Relaxed point defects in LuY4Co4Al3 (Pm)

Each is one defect in a periodic cell, named by the atoms that it adds and removes. Nearby atoms may have rearranged, and its site needn't be the most stable one. Unless it was free, the lattice is the bulk crystal's, which may come from another functional.

One Y vacancy (Al12Co16Lu4Y15, net moment 0.9 μB), relaxed in r2SCAN:
47
Lattice="7.4428 0 6.7082 0.0841 -9.2105 -6.7106 14.8856 18.421 13.4164" pbc="T T T"
Lu 1.398 -4.763 -2.64
Y 3.821 -6.966 -2.374
Al 5.264 -4.653 -1.063
Co 4.797 -2.366 0.146
Y 7.751 -4.753 0.932
Y 8.018 -0.023 1.455
Y 4.064 -0.019 1.717
Al 6.155 -2.368 2.198
Al 6.143 2.319 2.205
Co 8.622 -2.609 2.506
Co 8.597 2.543 2.538
Co 6.072 0.01 3.529
Co 6.31 4.545 3.498
Lu 8.834 4.702 4.08
Y 10.978 -2.284 4.393
Y 10.943 2.216 4.391
Y 7.311 -2.047 5.031
Lu 7.256 2.023 5.004
Y 7.032 6.984 5.39
Al 12.702 4.601 5.632
Al 12.548 -0.023 5.664
Co 10.031 -0.032 6.061
Co 10.291 4.559 6.163
Co 12.228 2.319 6.847
Co 12.397 6.91 6.887
Al 9.816 6.863 7.086
Al 9.762 2.261 7.218
Y 15.204 4.688 7.656
Y 15.173 9.199 7.795
Y 11.486 4.625 8.486
Y 11.512 9.181 8.556
Al 13.57 6.878 9.128
Al 13.56 11.491 9.139
Co 16.042 6.956 9.365
Co 16.038 11.416 9.362
Co 13.757 13.816 10.194
Co 13.751 9.185 10.28
Lu 16.355 9.188 10.856
Y 18.705 6.925 11.032
Y 14.475 11.391 12.102
Al 20.105 9.196 12.474
Co 17.73 13.816 12.875
Co 17.711 9.191 12.991
Co 19.851 11.471 13.598
Al 17.26 11.511 13.82
Al 17.225 16.111 13.944
Y 18.93 13.752 15.204
